Relaxed structures from a DFT study of these cases:
- an O vacancy near the interface of amorphous Al2O3 on amorphous In3GaZn2O8
- an O vacancy with added 2 H near the interface of amorphous Al2O3 on amorphous In3GaZn2O8

They can include metastable forms and reference structures, such as a clean host or a free molecule. Learned potentials proposed many of the starting structures, and made any amorphous part.

A periodic cell (Al52Ga10H2In30O157Zn20, charge +3, net moment 1 μB), relaxed in r2SCAN:
271
Lattice="11 0 0 0 11 0 0 0 26.1985" pbc="T T T"
O 0.321 10.03 0.21
O 7.529 9.453 0.267
In 8.216 3.491 0.441
O 5.524 7.126 0.596
In 2.547 3.758 0.653
Zn 6.921 0.222 0.821
Zn 3.581 0.35 0.784
O 9.203 5.17 1.014
Ga 5.723 5.252 1.055
In 3.466 7.448 1.112
In 9.385 9.092 1.107
O 5.972 3.187 1.176
O 1.319 7.705 1.17
O 3.848 5.214 1.432
In 0.076 6.012 1.435
Zn 0.047 2.445 1.642
O 3.267 9.676 1.738
O 9.184 2.232 1.75
O 3.297 2.055 1.91
Zn 1.332 9.695 1.956
O 1.02 4.016 2.284
O 9.444 7.478 2.437
O 5.857 0.119 2.455
O 0.865 0.799 2.559
O 8.856 10.519 2.594
Zn 8.444 5.729 2.718
In 5.324 2.126 2.83
O 6.511 5.64 2.775
O 3.983 7.276 3.17
Zn 4.151 5.212 3.42
Ga 10.331 0.121 3.507
Ga 2.342 1.543 3.451
In 4.322 9.497 3.542
Zn 8.891 2.758 3.564
O 0.237 9.453 3.628
O 0.582 6.545 3.662
O 7.171 2 3.959
O 9.449 4.541 4.043
Ga 10.198 7.761 4.142
O 4.711 3.548 4.25
In 7.285 10.73 4.16
O 3.606 0.433 4.265
In 0.652 4.478 4.346
Zn 2.346 7.153 4.277
O 6.166 8.964 4.253
O 10.056 1.515 4.638
In 6.414 6.925 4.577
O 2.668 5.327 4.838
O 1.776 2.601 4.851
O 8.541 7.166 5.053
O 3.009 8.749 5.197
Zn 1.223 9.491 5.328
O 8.837 10.195 5.611
In 6.371 2.904 5.664
O 6.85 5.021 5.707
O 10.856 8.159 5.927
Zn 4.343 0.541 6.043
O 6.401 0.559 6.029
In 3.215 3.845 6.078
In 8.963 5.081 6.069
Zn 1.212 1.566 6.439
O 0.103 4.853 6.377
O 5.265 7.044 6.364
In 9.131 1.075 6.494
O 4.572 2.397 6.659
O 8.212 3.022 6.808
O 1.412 10.665 6.792
In 8.859 8.47 6.864
Zn 0.425 6.624 7.044
In 3.928 8.358 7.111
Zn 5.882 5.514 7.332
O 10.714 1.683 7.605
O 2.135 2.883 7.652
O 9.395 6.527 7.676
O 4.331 10.386 7.65
O 1.843 7.854 7.839
O 4.221 4.762 8.124
O 7.229 8.883 8.133
In 6.437 10.878 8.055
Ga 0.964 9.57 8.158
O 8.345 0.677 8.462
In 3.981 2.65 8.713
O 10.211 9.329 8.8
In 7.817 2.858 8.912
In 0.383 3.05 8.927
O 5.942 1.847 8.976
O 6.907 4.881 8.954
Zn 8.691 5.699 9.249
O 4.4 8.178 9.354
O 9.576 3.972 9.728
Zn 2.415 7.648 9.735
O 1.819 9.794 9.805
In 3.935 10.255 9.86
In 4.969 5.221 10.046
In 6.615 8.345 10.048
O 3.226 1.221 10.079
In 9.291 0.185 10.22
O 1.863 3.653 10.289
Ga 10.191 8.194 10.291
O 6.021 10.402 10.278
O 8.571 7.298 10.442
O 10.815 1.537 10.504
O 0.603 7.066 10.459
Zn 1.426 0.513 10.664
O 4.63 3.346 10.846
O 8.009 1.838 10.944
Zn 6.011 1.709 10.964
O 3.245 6.306 10.976
O 6.092 6.535 11.193
In 1.389 5.357 11.317
Ga 3.014 2.689 11.545
O 9.966 9.57 11.595
In 9.491 3.038 11.844
Zn 7.947 6.401 12.1
In 4.495 7.582 12.138
O 3.6 9.543 12.064
O 2.003 1.331 12.355
O 0.006 4.342 12.532
O 6.214 8.743 12.523
O 5.179 1.355 12.697
O 8.123 4.572 12.654
Zn 5.366 10.467 12.775
O 2.681 4.123 12.887
O 9.928 1.417 13.308
Ga 9.918 8.875 13.335
O 8.602 7.581 13.513
Ga 0.728 1.167 13.632
In 2.323 9.157 13.633
Al 1.158 4.013 13.804
O 0.526 7.993 13.815
O 3.511 7.233 13.944
Zn 3.866 5.155 14.022
O 5.516 4.088 14.074
Ga 5.695 2.204 14.209
Al 7.306 4.286 14.169
H 9.456 4.51 14.393
In 7.03 8.574 14.457
O 1.163 10.652 14.528
O 7.528 2.553 14.557
O 6.248 10.472 14.642
O 1.023 2.593 14.734
O 9.339 9.868 14.83
O 1.272 5.312 14.91
In 8.979 1.111 15.178
Al 0.649 6.909 15.239
O 7.299 5.629 15.373
O 3.08 9.305 15.612
O 5.137 1.611 15.901
Al 3.634 7.596 15.923
O 5.605 7.625 15.879
O 3.976 5.734 15.956
O 10.106 7.166 16.075
Al 1.795 10.397 16.245
Al 6.028 0.088 16.256
Al 9.734 8.959 16.323
O 2.86 3.451 16.413
Al 5.705 5.758 16.357
O 1.916 7.048 16.445
Al 1.184 2.546 16.526
Al 8.489 6.444 16.485
O 10.296 2.015 16.608
Al 2.254 5.153 16.574
O 8.044 8.282 16.64
O 7.737 0.32 16.759
O 1.974 1.012 16.879
Al 4.398 2.843 16.999
O 0.251 9.652 16.952
O 5.67 4.128 17.223
O 0.509 4.178 17.196
O 5.418 9.833 17.343
Al 9.757 3.453 17.484
O 8.849 5.014 17.466
Al 6.399 8.271 17.462
O 6.751 6.372 17.827
O 8.003 2.756 17.86
O 3.961 7.711 17.902
Al 7.213 4.292 18.099
O 2.552 10.136 18.193
H 10.781 5.813 18.29
Al 7.856 1.099 18.359
O 2.477 5.264 18.387
Al 4.082 9.379 18.409
O 4.155 1.93 18.467
Al 2.487 1.014 18.732
Al 0.797 9.557 18.689
O 1.38 2.45 18.842
Al 2.686 6.922 18.887
Al 1.167 4.224 19.062
O 6.411 0.506 19.177
O 10.951 5.717 19.244
O 1.256 7.918 19.166
O 6.752 8.492 19.206
O 10.125 3.415 19.278
O 10.085 9.055 19.28
O 9.292 0.805 19.356
O 0.758 0.131 19.584
Al 10.839 1.768 19.606
Al 7.156 6.772 19.666
O 7.434 4.69 19.829
Al 5.022 1.477 19.999
Al 9.288 4.917 20.008
O 8.891 6.727 19.952
Al 10.588 7.458 19.951
O 4.492 9.32 20.167
Al 6.329 9.936 20.337
Al 9.432 10.31 20.305
O 3.297 0.796 20.416
O 3.361 6.751 20.523
O 5.861 6.335 20.801
O 1.722 4.309 20.875
O 5.868 2.789 20.962
O 7.925 10.156 21.092
O 0.394 1.845 21.314
Al 6.035 4.59 21.339
Al 4.773 7.712 21.305
O 5.519 0.321 21.41
Al 0.922 0.13 21.516
O 2.021 9.747 21.548
Al 3.741 10.413 21.534
O 9.793 4.636 21.647
Al 2.874 5.477 21.628
O 0.104 7.322 21.61
O 10.373 10.343 21.764
O 6.145 8.716 21.946
Al 1.311 3.066 22.104
O 4.283 4.532 22.172
Al 6.464 1.638 22.332
Al 1.66 8.112 22.415
Al 0.071 5.715 22.596
O 3.59 8.252 22.582
O 8.125 2.27 22.701
Al 7.494 9.534 22.697
O 7.123 4.839 22.808
O 1.85 6.269 22.822
O 2.708 2.393 23.004
Al 8.757 4.075 23.003
O 0.583 4.022 23.345
O 3.923 10.881 23.324
O 0.986 0.358 23.444
Al 4.085 3.383 23.525
O 8.922 8.863 23.506
Al 10.393 9.962 23.474
O 6.962 0.054 23.569
O 5.534 2.375 23.689
O 9.752 5.848 23.799
Al 2.604 0.845 23.906
O 0.675 8.736 23.861
O 4.943 6.39 24.017
Al 6.49 5.731 24.238
Al 4.1 7.866 24.219
Al 8.524 1.51 24.289
Al 5.358 10.774 24.38
Al 9.187 7.343 24.465
O 9.793 0.303 24.584
O 9.292 3.33 24.613
O 5.348 9.059 24.81
O 7.488 7.077 24.857
Al 0.018 3.824 24.992
O 3.96 3.375 25.303
O 2.769 8.015 25.345
Al 0.485 0.583 25.399
O 2.299 0.619 25.581
Al 5.649 2.583 25.602
O 6.534 4.559 25.564
Al 0.974 8.365 25.638
O 7.421 1.764 25.671
O 5.148 0.751 25.846
O 10.215 7.731 25.835
Al 6.509 8.192 25.844
O 0.397 2.309 25.878
O 0.975 4.94 25.966

A periodic cell (Al52Ga10H2In30O157Zn20, charge +4), relaxed in r2SCAN:
271
Lattice="11 0 0 0 11 0 0 0 26.1985" pbc="T T T"
O 0.329 10.035 0.208
O 7.537 9.464 0.265
In 8.22 3.505 0.445
O 5.52 7.126 0.578
In 2.547 3.762 0.653
Zn 6.945 0.235 0.836
Zn 3.596 0.355 0.794
O 9.204 5.184 1.01
Ga 5.72 5.256 1.056
In 3.47 7.453 1.115
In 9.394 9.107 1.101
O 5.978 3.2 1.178
O 1.329 7.712 1.172
O 3.845 5.22 1.434
In 0.077 6.023 1.432
Zn 0.045 2.462 1.644
O 3.267 9.679 1.739
O 9.184 2.241 1.752
O 3.294 2.065 1.914
Zn 1.333 9.706 1.958
O 1.019 4.028 2.287
O 9.439 7.491 2.424
O 5.848 0.129 2.452
O 0.856 0.81 2.557
O 8.841 10.538 2.581
Zn 8.436 5.748 2.71
In 5.318 2.137 2.825
O 6.506 5.649 2.771
O 3.99 7.277 3.179
Ga 2.331 1.557 3.45
Zn 4.128 5.207 3.42
Ga 10.315 0.141 3.497
In 4.31 9.508 3.545
Zn 8.881 2.769 3.563
O 0.217 9.467 3.615
O 0.569 6.554 3.659
O 7.163 2.01 3.958
O 9.435 4.553 4.037
Ga 10.184 7.772 4.126
In 7.267 10.743 4.151
O 3.585 0.438 4.264
O 4.69 3.545 4.253
In 0.632 4.488 4.345
Zn 2.335 7.156 4.263
O 6.148 8.98 4.271
O 10.051 1.529 4.644
In 6.377 6.933 4.562
O 2.648 5.332 4.84
O 1.756 2.609 4.855
O 8.515 7.173 5.029
O 2.982 8.756 5.186
Zn 1.199 9.505 5.312
O 8.815 10.218 5.597
In 6.347 2.912 5.656
O 6.823 5.028 5.703
O 10.828 8.174 5.915
Zn 4.313 0.557 6.037
O 6.372 0.583 6.026
In 3.185 3.845 6.077
In 8.935 5.096 6.053
Zn 1.17 1.571 6.429
O 0.072 4.856 6.382
O 5.233 7.045 6.359
In 9.102 1.091 6.489
O 4.548 2.407 6.673
O 8.185 3.033 6.815
In 8.825 8.481 6.819
O 1.405 10.673 6.779
Zn 0.391 6.634 7.031
In 3.884 8.357 7.091
Zn 5.842 5.509 7.319
O 10.687 1.65 7.628
O 2.096 2.886 7.657
O 9.353 6.548 7.661
O 4.303 10.396 7.653
O 1.793 7.868 7.835
In 6.396 10.908 8.045
O 4.176 4.764 8.121
O 7.178 8.917 8.059
Ga 0.918 9.589 8.139
O 8.297 0.697 8.464
In 3.937 2.65 8.713
O 10.162 9.356 8.781
In 7.775 2.866 8.908
In 0.344 3.06 8.916
O 5.89 1.836 9.016
O 6.858 4.887 8.959
Zn 8.658 5.696 9.223
O 4.339 8.152 9.309
O 9.543 3.983 9.729
Zn 2.351 7.641 9.727
O 1.766 9.814 9.791
In 3.874 10.259 9.823
In 6.553 8.289 9.911
In 4.897 5.255 10.029
O 3.179 1.238 10.109
In 9.267 0.197 10.202
O 1.799 3.672 10.313
Ga 10.139 8.2 10.251
O 5.959 10.311 10.339
O 0.538 7.058 10.45
O 8.513 7.314 10.397
O 10.771 1.558 10.515
Zn 1.376 0.52 10.682
O 4.576 3.388 10.866
Zn 5.975 1.883 11.002
O 7.963 1.853 10.956
O 3.179 6.316 11.004
O 6.041 6.58 11.157
In 1.312 5.366 11.348
Ga 2.952 2.696 11.543
O 9.95 9.562 11.576
In 9.451 3.064 11.84
O 3.56 9.55 12.001
Zn 7.908 6.409 12.056
In 4.462 7.614 12.115
O 1.925 1.362 12.39
Zn 5.456 10.493 12.502
O 10.966 4.34 12.616
O 8.075 4.588 12.608
O 5.108 1.34 12.68
O 6.143 8.739 12.652
O 2.648 4.096 12.923
O 9.878 1.418 13.312
Ga 9.94 8.803 13.284
O 8.598 7.554 13.483
In 2.342 9.204 13.615
Ga 0.657 1.145 13.665
Al 1.145 3.991 13.848
O 0.567 7.975 13.778
O 3.51 7.26 13.941
O 5.443 4.111 14.048
Zn 3.849 5.222 13.956
Al 7.227 4.298 14.087
Ga 5.601 2.216 14.181
O 7.427 2.566 14.441
In 7.081 8.617 14.467
O 1.171 10.655 14.553
O 6.588 10.66 14.637
O 0.953 2.581 14.845
O 9.381 9.796 14.795
In 8.591 0.869 14.916
O 1.311 5.285 14.97
Al 0.697 6.912 15.211
O 7.338 5.599 15.341
H 10.489 2.433 15.533
O 3.151 9.367 15.581
O 5.137 1.599 15.903
O 4.048 5.791 15.932
Al 3.699 7.657 15.891
O 5.667 7.662 15.864
O 10.153 7.143 16.053
O 9.842 2.155 16.217
Al 6.068 0.104 16.28
Al 5.766 5.779 16.338
Al 9.788 8.941 16.314
Al 1.83 10.394 16.254
O 2.995 3.521 16.411
O 1.979 7.109 16.386
Al 2.401 5.258 16.532
Al 8.523 6.435 16.454
Al 1.476 2.636 16.6
O 8.1 8.273 16.638
O 7.75 0.3 16.84
O 1.965 1.016 16.9
Al 4.5 2.843 17.037
O 0.287 9.649 16.958
O 0.456 4.008 17.182
O 5.714 4.149 17.216
O 5.439 9.826 17.313
Al 9.705 3.432 17.478
O 8.859 5.01 17.453
Al 6.457 8.284 17.463
O 6.781 6.384 17.814
O 3.982 7.714 17.895
O 7.993 2.756 17.953
Al 7.232 4.313 18.123
O 2.588 10.137 18.183
O 2.428 5.291 18.336
H 10.745 5.826 18.268
Al 7.859 1.091 18.412
Al 4.121 9.377 18.414
O 4.179 1.929 18.484
Al 0.825 9.559 18.701
Al 2.507 0.986 18.789
O 1.435 2.457 18.848
Al 2.711 6.932 18.895
Al 1.145 4.226 19.057
O 6.408 0.491 19.201
O 10.948 5.71 19.212
O 1.274 7.913 19.154
O 6.78 8.502 19.206
O 9.342 0.803 19.348
O 10.147 3.398 19.273
O 10.118 9.066 19.291
O 0.812 0.147 19.583
Al 10.877 1.772 19.643
Al 7.18 6.781 19.676
O 7.457 4.715 19.84
Al 5.039 1.47 20.033
Al 9.303 4.92 20.02
O 8.915 6.736 19.953
Al 10.608 7.461 19.951
O 4.514 9.315 20.17
Al 9.451 10.31 20.318
O 3.324 0.783 20.441
Al 6.344 9.932 20.361
O 3.386 6.742 20.519
O 5.878 6.337 20.799
O 1.727 4.323 20.864
O 5.893 2.79 20.968
O 7.945 10.172 21.101
O 0.429 1.851 21.33
Al 4.799 7.704 21.32
O 5.537 0.317 21.436
Al 6.047 4.592 21.354
O 2.028 9.741 21.539
Al 0.95 0.134 21.55
O 9.819 4.63 21.648
Al 2.889 5.48 21.631
O 0.126 7.318 21.604
Al 3.759 10.385 21.565
O 10.394 10.357 21.77
O 6.174 8.716 21.941
Al 1.335 3.083 22.114
O 4.294 4.529 22.167
Al 6.486 1.639 22.352
Al 1.672 8.119 22.42
Al 0.089 5.723 22.602
O 3.612 8.284 22.574
O 8.145 2.277 22.708
Al 7.51 9.545 22.711
O 7.14 4.847 22.81
O 1.874 6.282 22.824
O 2.726 2.401 23.007
Al 8.774 4.087 23.011
O 3.935 10.886 23.342
O 1.014 0.362 23.449
O 0.606 4.039 23.351
Al 4.101 3.391 23.532
O 8.938 8.869 23.509
Al 10.405 9.968 23.484
O 6.979 0.062 23.581
O 5.549 2.384 23.695
O 9.758 5.854 23.789
Al 2.625 0.861 23.924
O 0.687 8.741 23.86
O 4.963 6.412 23.965
Al 6.5 5.742 24.237
Al 4.115 7.88 24.218
Al 8.546 1.526 24.3
Al 5.375 10.784 24.395
Al 9.197 7.346 24.469
O 9.814 0.315 24.586
O 9.309 3.341 24.617
O 5.364 9.066 24.809
O 7.498 7.085 24.86
Al 0.032 3.833 24.997
O 3.967 3.384 25.307
O 2.781 8.017 25.34
Al 0.5 0.592 25.412
O 2.311 0.63 25.595
Al 5.659 2.594 25.607
O 6.531 4.567 25.559
Al 0.987 8.368 25.639
O 7.435 1.776 25.676
O 10.229 7.735 25.833
Al 6.519 8.2 25.848
O 5.16 0.764 25.855
O 0.413 2.321 25.882
O 0.983 4.954 25.967

A periodic cell (Al52Ga10H2In30O157Zn20, charge +4), relaxed in r2SCAN:
271
Lattice="11 0 0 0 11 0 0 0 26.1985" pbc="T T T"
O 0.329 10.007 0.221
O 7.538 9.439 0.273
In 8.229 3.475 0.445
O 5.538 7.114 0.626
In 2.553 3.732 0.656
Zn 6.935 0.208 0.821
Zn 3.594 0.319 0.783
O 9.22 5.129 1.076
Ga 5.734 5.234 1.064
In 3.477 7.425 1.123
In 9.397 9.077 1.099
O 5.973 3.174 1.181
O 1.329 7.68 1.198
O 3.852 5.196 1.433
In 0.091 5.982 1.45
Zn 0.059 2.427 1.647
O 3.274 9.648 1.747
O 9.196 2.215 1.756
O 3.3 2.031 1.912
Zn 1.337 9.677 1.964
O 1.034 3.987 2.314
O 9.457 7.458 2.429
O 5.859 0.096 2.457
O 0.865 0.763 2.561
O 8.858 10.502 2.586
In 5.322 2.104 2.82
O 6.524 5.609 2.788
Zn 8.452 5.723 2.752
O 3.998 7.24 3.197
Ga 2.334 1.522 3.441
Zn 4.118 5.184 3.408
Ga 10.326 0.097 3.511
In 4.327 9.487 3.542
Zn 8.911 2.752 3.559
O 0.229 9.423 3.634
O 0.57 6.495 3.705
O 7.181 1.998 3.931
O 9.489 4.515 4.128
Ga 10.195 7.735 4.126
In 7.292 10.714 4.138
O 4.7 3.532 4.245
O 3.603 0.42 4.261
Zn 2.341 7.125 4.276
O 6.159 8.956 4.281
In 0.655 4.429 4.392
O 10.075 1.512 4.627
In 6.362 6.904 4.556
O 1.777 2.567 4.859
O 2.629 5.297 4.86
O 8.517 7.128 5.019
O 2.983 8.738 5.184
Zn 1.193 9.454 5.335
In 6.404 2.885 5.637
O 8.873 10.199 5.569
O 6.824 5.001 5.705
O 10.831 8.107 5.927
Zn 4.364 0.526 6.015
O 6.414 0.546 5.997
In 3.277 3.796 6.023
In 8.921 5.077 6.102
O 5.212 7.008 6.346
Zn 1.244 1.499 6.448
In 9.169 1.07 6.484
O 0.108 4.751 6.611
O 4.634 2.369 6.659
O 8.222 3.018 6.813
In 8.827 8.453 6.78
O 1.365 10.616 6.806
Zn 0.378 6.616 7.098
In 3.892 8.356 7.083
Zn 5.846 5.489 7.317
O 10.734 1.715 7.603
O 2.19 2.856 7.591
O 4.316 10.395 7.645
O 9.329 6.523 7.678
O 1.792 7.839 7.846
O 7.169 8.882 7.965
In 6.415 10.886 8.02
O 4.183 4.729 8.096
Ga 0.927 9.547 8.188
O 8.318 0.667 8.421
In 0.358 3.413 8.523
In 3.995 2.606 8.68
O 10.168 9.335 8.833
In 7.812 2.846 8.904
O 5.931 1.811 9.03
O 6.857 4.859 8.956
Zn 8.627 5.696 9.277
O 4.348 8.143 9.263
O 9.588 3.99 9.67
Zn 2.361 7.65 9.736
In 6.513 8.242 9.796
O 1.824 9.761 9.816
In 3.933 10.249 9.867
O 3.192 1.217 10.048
In 4.861 5.231 10.004
In 9.225 0.09 10.163
O 1.645 3.68 10.247
Ga 10.12 8.187 10.316
O 6.034 10.261 10.277
O 10.747 1.407 10.448
O 0.519 7.048 10.439
O 8.474 7.333 10.399
Zn 1.394 0.528 10.583
O 4.525 3.367 10.836
O 8.005 1.883 10.922
Zn 5.993 1.816 10.995
O 3.175 6.327 10.974
O 6.003 6.561 11.1
In 1.298 5.378 11.334
Ga 2.87 2.743 11.447
In 9.736 2.823 11.644
O 9.913 9.543 11.622
Zn 7.702 6.804 12.148
O 3.657 9.543 12.063
In 4.471 7.566 12.157
O 1.938 1.383 12.3
O 10.829 4.382 12.601
O 5.293 1.301 12.695
O 6.236 8.585 12.679
Zn 5.492 10.403 12.73
O 2.552 4.185 12.841
O 8.175 4.883 12.766
H 9.143 4.988 12.914
O 9.959 1.398 13.317
Ga 9.947 8.925 13.386
O 8.652 7.622 13.61
In 2.366 9.169 13.647
Ga 0.76 1.168 13.657
Al 1.068 4.048 13.824
O 0.547 8.03 13.852
O 5.503 4.096 13.97
Zn 3.811 5.136 14.025
O 3.485 7.224 13.955
Ga 5.749 2.199 14.191
Al 7.245 4.361 14.197
O 7.576 2.651 14.536
O 1.223 10.667 14.538
In 7.077 8.619 14.585
O 1.026 2.615 14.739
O 6.293 10.521 14.651
O 1.215 5.339 14.929
O 9.372 9.914 14.886
In 8.989 1.145 15.188
Al 0.647 6.952 15.283
O 7.302 5.652 15.415
O 3.112 9.307 15.628
O 5.174 1.655 15.89
O 3.988 5.735 15.949
Al 3.645 7.6 15.943
O 5.609 7.64 15.93
O 10.107 7.197 16.134
Al 6.038 0.119 16.273
Al 1.835 10.405 16.268
O 2.874 3.47 16.404
Al 5.706 5.794 16.409
Al 9.754 8.994 16.38
Al 1.202 2.558 16.538
O 1.934 7.052 16.468
O 10.311 2.036 16.61
Al 2.247 5.162 16.595
Al 8.482 6.475 16.558
O 8.046 8.326 16.679
O 7.748 0.353 16.768
O 2.003 1.029 16.88
Al 4.413 2.867 17.003
O 0.289 9.667 16.967
O 0.53 4.189 17.211
O 5.685 4.155 17.24
O 5.429 9.859 17.361
Al 9.777 3.458 17.511
O 8.866 5.012 17.472
Al 6.398 8.296 17.508
O 6.794 6.396 17.849
O 8.021 2.762 17.881
O 3.983 7.718 17.928
Al 7.233 4.293 18.121
O 2.572 10.15 18.195
H 10.801 5.817 18.305
Al 7.873 1.107 18.381
O 2.498 5.268 18.402
Al 4.096 9.391 18.433
O 4.181 1.942 18.463
Al 2.511 1.027 18.739
Al 0.823 9.566 18.706
O 1.396 2.455 18.846
Al 2.706 6.924 18.912
Al 1.188 4.228 19.086
O 6.43 0.511 19.193
O 1.28 7.928 19.183
O 6.763 8.501 19.24
O 10.146 3.419 19.297
O 10.973 5.722 19.259
O 10.1 9.058 19.274
O 9.314 0.804 19.366
O 0.781 0.135 19.599
Al 10.86 1.768 19.623
Al 7.178 6.78 19.702
O 7.455 4.704 19.843
Al 5.044 1.488 20.005
Al 9.309 4.923 20.03
O 8.914 6.735 19.966
Al 10.611 7.464 19.965
O 4.504 9.327 20.188
Al 9.448 10.307 20.314
O 3.324 0.807 20.412
Al 6.342 9.946 20.366
O 3.379 6.749 20.543
O 5.878 6.341 20.826
O 1.741 4.306 20.89
O 5.888 2.797 20.969
O 7.944 10.159 21.109
O 0.411 1.842 21.329
Al 4.785 7.716 21.328
O 5.537 0.332 21.424
Al 6.047 4.593 21.361
Al 0.934 0.126 21.535
Al 3.758 10.432 21.541
Al 2.89 5.476 21.649
O 0.123 7.322 21.623
O 2.045 9.753 21.562
O 9.812 4.632 21.663
O 10.392 10.327 21.771
O 6.155 8.726 21.967
Al 1.328 3.062 22.119
O 4.299 4.53 22.189
Al 6.481 1.647 22.342
Al 1.68 8.109 22.431
Al 0.086 5.712 22.613
O 3.599 8.235 22.605
O 8.143 2.265 22.715
Al 7.514 9.531 22.714
O 7.14 4.834 22.824
O 1.861 6.263 22.841
O 2.724 2.382 23.015
Al 8.776 4.072 23.023
O 3.941 10.877 23.332
O 0.599 4.015 23.36
O 0.997 0.353 23.456
Al 4.098 3.376 23.538
O 8.938 8.849 23.516
Al 10.408 9.947 23.484
O 6.983 0.049 23.589
O 5.551 2.375 23.7
O 9.759 5.833 23.811
Al 2.618 0.835 23.918
O 0.693 8.729 23.876
O 4.954 6.375 24.049
Al 4.107 7.849 24.239
Al 8.528 1.486 24.297
Al 6.505 5.72 24.255
Al 5.373 10.758 24.388
Al 9.197 7.33 24.474
O 9.805 0.285 24.596
O 9.306 3.318 24.632
O 5.352 9.045 24.83
O 7.5 7.067 24.875
Al 0.033 3.802 25.002
O 3.97 3.36 25.315
Al 0.497 0.562 25.407
O 2.776 7.992 25.366
O 2.311 0.591 25.591
Al 5.658 2.567 25.61
O 6.554 4.55 25.582
O 7.432 1.75 25.684
Al 0.984 8.343 25.651
O 10.231 7.705 25.843
O 5.16 0.737 25.854
O 0.421 2.29 25.889
Al 6.514 8.177 25.859
O 0.982 4.918 25.985
